Relaxed structures from a DFT study of the gas-phase addition MoOCl4 + NH3 → Mo(NH2)(OH)Cl4

They can include metastable forms and fragments. Learned potentials proposed many of the starting structures.

A free molecule (4 Cl, 3 H, 1 Mo, 1 N and 1 O atoms, singlet), relaxed in ωB97X-D3(BJ):
10
pbc="F F F"
Mo -0.098 -0.342 -0.128
Cl -1.956 0.241 1.08
Cl 2.07 -0.551 -0.793
Cl 0.166 -2.283 1.049
Cl -1.385 -1.727 -1.53
N 0.663 0.887 1.132
H 1.655 1.08 1.17
H 0.133 1.361 1.851
O -0.407 0.838 -1.517
H -0.842 0.496 -2.314
